Relaxed structures: Fm-3m Pt(110) on Fm-3m PtIn2(110)

8 cells of Pt(110) on 3 of PtIn2(110), with [001] along [1-1-2]; the film is strained by −0.6% and −0.6% in the plane and +1.2% along its normal. The learned potential PET-MAD placed the film on the substrate, for up to three pairs of terminations. DFT then relaxed up to 6 Å on each side of the interface, with the rest of the substrate held and the rest of the film rigid, and the same atoms of each slab alone.

The interface (In36Pt90), relaxed in r2SCAN+rVV10:
126
Lattice="4.5161 6.3868 0 -9.0322 6.3868 0 0 0 38.4" pbc="T T F"
In -0.002 1.643 6.997
In -4.518 4.732 6.998
In -0.002 4.732 6.998
In -4.518 8.03 6.997
In -0.002 8.03 6.997
In -4.518 11.118 6.998
Pt -2.26 3.189 7.11
Pt 2.256 3.189 7.11
Pt -2.26 9.576 7.11
Pt -4.517 6.383 9.238
Pt -0.001 6.383 9.238
Pt -4.517 12.77 9.238
In -6.773 4.801 9.28
In -2.257 4.801 9.28
In 2.259 4.801 9.28
In -6.776 7.969 9.285
In -2.26 7.969 9.285
In 2.257 7.969 9.285
In 0 1.597 11.513
Pt -2.258 3.193 11.513
Pt 2.258 3.193 11.513
In -4.516 4.79 11.513
In 0 4.79 11.513
In -4.516 7.983 11.513
In 0 7.983 11.513
Pt -2.258 9.58 11.513
In -4.516 11.177 11.513
In 2.244 4.836 13.729
Pt -9.014 6.381 13.731
Pt -4.52 6.382 13.72
In -2.261 1.609 13.799
In -2.251 4.766 13.794
Pt -0.006 6.406 13.803
In -6.783 8.01 13.774
In -2.232 7.966 13.762
In -2.258 11.154 13.766
In -4.531 4.762 15.909
In -4.544 8.06 15.876
In -0.011 1.541 15.981
Pt 2.218 3.319 16.003
In -4.491 11.146 15.968
Pt -2.202 3.148 16.105
In -0.025 4.856 16.079
Pt -2.228 9.496 16.055
In 0.094 7.959 16.229
Pt -4.62 6.54 18.033
In -2.527 4.845 18.132
In -6.876 8.034 18.095
Pt -4.34 12.614 18.149
In -6.524 4.713 18.247
Pt -0.177 6.346 18.337
In 2.123 4.794 18.426
In -2.4 8.066 18.461
In -1.302 2.148 18.778
Pt 1.146 2.967 20.206
Pt 1.056 7.777 20.227
Pt -1.057 4.574 20.285
Pt -1.144 9.444 20.301
Pt -3.333 6.213 20.369
Pt 3.301 6.178 20.383
Pt -5.569 7.762 20.363
Pt -3.505 11.027 20.377
Pt -3.392 3.783 21.612
Pt -1.147 2.206 21.676
Pt -5.662 5.384 21.674
Pt 1.098 5.379 21.686
Pt -7.895 7.015 21.676
Pt -1.111 7.001 21.672
Pt -3.364 8.622 21.686
Pt -5.698 10.157 21.682
Pt 1.111 2.988 23.086
Pt -1.143 4.598 23.092
Pt -3.394 6.178 23.093
Pt 3.387 6.191 23.111
Pt -5.632 7.791 23.099
Pt 1.121 7.787 23.079
Pt -1.118 9.395 23.098
Pt -3.394 10.98 23.118
Pt -1.135 2.201 24.489
Pt -3.387 3.789 24.481
Pt -5.642 5.395 24.498
Pt 1.127 5.385 24.492
Pt -7.9 6.995 24.494
Pt -1.131 6.991 24.489
Pt -3.384 8.581 24.499
Pt -5.653 10.177 24.497
Pt 1.129 2.996 25.897
Pt -1.13 4.593 25.897
Pt -3.388 6.19 25.897
Pt 3.387 6.19 25.897
Pt -5.646 7.787 25.897
Pt 1.128 7.787 25.897
Pt -1.13 9.383 25.897
Pt -3.388 10.98 25.897
Pt -1.128 2.198 27.276
Pt -3.386 3.795 27.276
Pt -5.644 5.392 27.276
Pt 1.13 5.392 27.276
Pt -7.902 6.988 27.276
Pt -1.128 6.988 27.276
Pt -3.386 8.585 27.276
Pt -5.644 10.182 27.276
Pt 1.133 2.998 28.679
Pt -1.126 4.594 28.679
Pt -3.384 6.191 28.679
Pt 3.391 6.191 28.679
Pt -5.642 7.788 28.679
Pt 1.132 7.788 28.679
Pt -1.126 9.384 28.679
Pt -3.384 10.981 28.679
Pt -1.121 2.201 30.178
Pt -3.379 3.797 30.178
Pt -5.637 5.394 30.178
Pt 1.137 5.394 30.178
Pt -7.895 6.991 30.178
Pt -1.121 6.991 30.178
Pt -3.379 8.588 30.178
Pt -5.637 10.184 30.178
Pt 1.14 2.999 31.383
Pt -1.118 4.596 31.383
Pt -3.376 6.192 31.383
Pt 3.398 6.192 31.383
Pt -5.634 7.789 31.383
Pt 1.14 7.789 31.383
Pt -1.118 9.386 31.383
Pt -3.376 10.982 31.383

The strained slab of Fm-3m Pt(110) alone (Pt72), relaxed in r2SCAN+rVV10:
72
Lattice="4.5161 6.3868 0 -9.0322 6.3868 0 0 0 24" pbc="T T F"
Pt 1.131 2.991 6.546
Pt -1.127 4.588 6.546
Pt -3.385 6.185 6.546
Pt 3.389 6.186 6.546
Pt -5.644 7.781 6.546
Pt 1.132 7.782 6.546
Pt -1.127 9.378 6.546
Pt -3.385 10.976 6.546
Pt -3.386 8.58 7.75
Pt -5.644 10.176 7.75
Pt -1.128 2.193 7.753
Pt -3.386 3.789 7.752
Pt -5.644 5.386 7.752
Pt 1.13 5.386 7.751
Pt -7.902 6.983 7.753
Pt -1.128 6.983 7.751
Pt 1.127 2.99 9.242
Pt -1.132 4.587 9.242
Pt -3.39 6.183 9.242
Pt 3.384 6.183 9.242
Pt -5.647 7.78 9.242
Pt 1.126 7.78 9.242
Pt -1.132 9.377 9.242
Pt -3.39 10.973 9.242
Pt -1.133 2.191 10.612
Pt -3.391 3.788 10.612
Pt -5.649 5.384 10.612
Pt 1.125 5.384 10.612
Pt -7.907 6.981 10.612
Pt -1.133 6.981 10.612
Pt -3.391 8.578 10.612
Pt -5.649 10.175 10.612
Pt 1.124 2.989 12.007
Pt -1.134 4.586 12.007
Pt -3.392 6.182 12.007
Pt 3.382 6.182 12.007
Pt -5.65 7.779 12.007
Pt 1.124 7.779 12.007
Pt -1.134 9.376 12.007
Pt -3.392 10.973 12.007
Pt -1.132 2.191 13.386
Pt -3.39 3.788 13.386
Pt -5.648 5.384 13.386
Pt 1.126 5.384 13.386
Pt -7.907 6.981 13.386
Pt -1.132 6.981 13.386
Pt -3.39 8.578 13.386
Pt -5.648 10.174 13.386
Pt 1.128 2.99 14.79
Pt -1.13 4.587 14.79
Pt -3.388 6.184 14.79
Pt 3.386 6.184 14.79
Pt -5.646 7.78 14.79
Pt 1.128 7.78 14.79
Pt -1.13 9.377 14.79
Pt -3.388 10.974 14.79
Pt -1.126 2.193 16.289
Pt -3.384 3.79 16.289
Pt -5.642 5.387 16.289
Pt 1.133 5.387 16.289
Pt -7.9 6.983 16.289
Pt -1.126 6.983 16.289
Pt -3.384 8.58 16.289
Pt -5.642 10.177 16.289
Pt 1.136 2.991 17.494
Pt -1.123 4.588 17.494
Pt -3.381 6.185 17.494
Pt 3.394 6.185 17.494
Pt -5.639 7.781 17.494
Pt 1.136 7.781 17.494
Pt -1.123 9.378 17.494
Pt -3.381 10.975 17.494
